Relaxed structures: Fm-3m NdTe(100) on Im-3m Na(100)

8 cells of NdTe(100) on 9 of Na(100), with [010] along [001]; the film is strained by −1.0% and −1.0% in the plane and +0.4% along its normal. The learned potential PET-MAD placed the film on the substrate, for up to three pairs of terminations. DFT then relaxed up to 6 Å on each side of the interface, with the rest of the substrate held and the rest of the film rigid, and the same atoms of each slab alone.

The interface (54 Na, 32 Nd and 32 Te atoms), relaxed in r2SCAN+rVV10:
118
Lattice="12.5501 0 0 0 12.5501 0 0 0 38.4" pbc="T T F"
Na 2.096 2.096 7.568
Na 6.28 2.096 7.568
Na 10.463 2.096 7.568
Na 2.096 6.28 7.568
Na 6.28 6.28 7.568
Na 10.463 6.28 7.568
Na 2.096 10.463 7.568
Na 6.28 10.463 7.568
Na 10.463 10.463 7.568
Na 0.002 0.002 9.723
Na 4.185 0.002 9.723
Na 8.368 0.002 9.723
Na 0.002 4.185 9.723
Na 4.185 4.185 9.723
Na 8.368 4.185 9.723
Na 0.002 8.368 9.723
Na 4.185 8.368 9.723
Na 8.368 8.368 9.723
Na 2.094 2.092 11.792
Na 6.277 2.092 11.792
Na 10.46 2.092 11.792
Na 2.094 6.276 11.792
Na 6.277 6.276 11.792
Na 10.46 6.276 11.792
Na 2.094 10.459 11.792
Na 6.277 10.459 11.792
Na 10.46 10.459 11.792
Na 8.36 0.004 13.551
Na 4.064 0.017 13.815
Na 8.34 4.297 13.827
Na 8.371 8.247 13.825
Na 0.102 12.533 13.818
Na 0.114 4.308 14.019
Na 4.061 8.242 14.019
Na 4.092 4.271 14.098
Na 0.076 8.278 14.101
Na 6.405 1.939 15.544
Na 10.388 2.035 15.497
Na 6.319 10.518 15.492
Na 10.285 10.608 15.54
Na 2.045 1.966 16.147
Na 2.105 10.583 16.142
Na 10.315 6.243 16.165
Na 6.378 6.3 16.178
Na 2.081 6.281 16.816
Na 12.13 3.781 17.949
Na 11.97 0.014 17.973
Na 4.723 3.599 18.045
Na 8.351 3.612 17.988
Na 4.569 8.792 17.96
Na 8.322 8.921 17.979
Na 11.952 8.944 18.036
Na 4.709 12.535 17.986
Na 8.333 12.546 17.954
Te 3.605 1.599 20.528
Te 9.901 1.599 20.47
Te 6.709 4.699 20.523
Te 9.903 7.855 20.534
Te 0.451 10.956 20.532
Te 6.707 10.955 20.466
Te 0.465 4.715 20.706
Te 3.591 7.84 20.689
Nd 6.745 1.561 21.227
Nd 9.863 10.994 21.229
Nd 0.494 1.561 21.27
Nd 3.579 4.729 21.312
Nd 9.863 4.744 21.27
Nd 0.481 7.827 21.317
Nd 6.745 7.81 21.266
Nd 3.561 10.993 21.267
Nd 9.857 1.56 23.724
Nd 6.742 10.996 23.721
Nd 3.593 1.555 23.773
Nd 6.747 4.711 23.769
Nd 9.853 7.846 23.778
Nd 0.458 11 23.776
Nd 0.459 4.711 23.917
Nd 3.592 7.844 23.904
Te 6.731 1.572 24.333
Te 9.868 10.985 24.334
Te 0.443 1.566 24.354
Te 3.616 4.688 24.376
Te 9.863 4.696 24.354
Te 0.436 7.868 24.378
Te 6.735 7.86 24.352
Te 3.607 10.988 24.353
Te 3.596 1.569 27.3
Te 9.87 1.569 27.3
Te 0.458 4.707 27.3
Te 6.733 4.707 27.3
Te 3.596 7.844 27.3
Te 9.87 7.844 27.3
Te 0.458 10.982 27.3
Te 6.733 10.982 27.3
Nd 0.457 1.57 27.51
Nd 6.732 1.57 27.51
Nd 3.595 4.707 27.51
Nd 9.87 4.707 27.51
Nd 0.457 7.845 27.51
Nd 6.732 7.845 27.51
Nd 3.595 10.982 27.51
Nd 9.87 10.982 27.51
Nd 3.591 1.577 30.402
Nd 9.866 1.577 30.402
Nd 0.453 4.715 30.402
Nd 6.728 4.715 30.402
Nd 3.591 7.853 30.402
Nd 9.866 7.853 30.402
Nd 0.453 10.99 30.402
Nd 6.728 10.99 30.402
Te 0.454 1.576 30.887
Te 6.729 1.576 30.887
Te 3.591 4.714 30.887
Te 9.866 4.714 30.887
Te 0.454 7.851 30.887
Te 6.729 7.851 30.887
Te 3.591 10.989 30.887
Te 9.866 10.989 30.887

The strained slab of Fm-3m NdTe(100) alone (32 Nd and 32 Te atoms), relaxed in r2SCAN+rVV10:
64
Lattice="12.5501 0 0 0 12.5501 0 0 0 24" pbc="T T F"
Te 3.588 1.58 6.843
Te 9.863 1.58 6.842
Te 0.45 4.717 6.841
Te 6.725 4.717 6.844
Te 3.588 7.855 6.842
Te 9.863 7.855 6.844
Te 0.45 10.992 6.843
Te 6.725 10.992 6.842
Nd 0.451 1.58 7.49
Nd 6.726 1.579 7.491
Nd 3.587 4.717 7.491
Nd 9.864 4.717 7.491
Nd 0.451 7.855 7.491
Nd 6.725 7.855 7.491
Nd 3.588 10.992 7.491
Nd 9.863 10.993 7.491
Nd 3.589 1.579 10.07
Nd 9.864 1.579 10.069
Nd 0.452 4.716 10.068
Nd 6.727 4.716 10.071
Nd 3.589 7.854 10.069
Nd 9.864 7.854 10.071
Nd 0.452 10.991 10.07
Nd 6.727 10.991 10.069
Te 0.451 1.579 10.586
Te 6.726 1.579 10.586
Te 3.589 4.716 10.586
Te 9.865 4.716 10.586
Te 0.452 7.854 10.586
Te 6.727 7.854 10.586
Te 3.589 10.991 10.586
Te 9.864 10.991 10.586
Te 3.588 1.577 13.533
Te 9.863 1.577 13.533
Te 0.451 4.715 13.533
Te 6.726 4.715 13.533
Te 3.588 7.852 13.533
Te 9.863 7.852 13.533
Te 0.451 10.99 13.533
Te 6.726 10.99 13.533
Nd 0.45 1.577 13.743
Nd 6.725 1.577 13.743
Nd 3.588 4.715 13.743
Nd 9.863 4.715 13.743
Nd 0.45 7.853 13.743
Nd 6.725 7.853 13.743
Nd 3.588 10.99 13.743
Nd 9.863 10.99 13.743
Nd 3.583 1.585 16.634
Nd 9.858 1.585 16.634
Nd 0.446 4.723 16.634
Nd 6.721 4.723 16.634
Nd 3.583 7.86 16.634
Nd 9.858 7.86 16.634
Nd 0.446 10.998 16.634
Nd 6.721 10.998 16.634
Te 0.447 1.584 17.12
Te 6.722 1.584 17.12
Te 3.584 4.722 17.12
Te 9.859 4.722 17.12
Te 0.447 7.859 17.12
Te 6.722 7.859 17.12
Te 3.584 10.997 17.12
Te 9.859 10.997 17.12
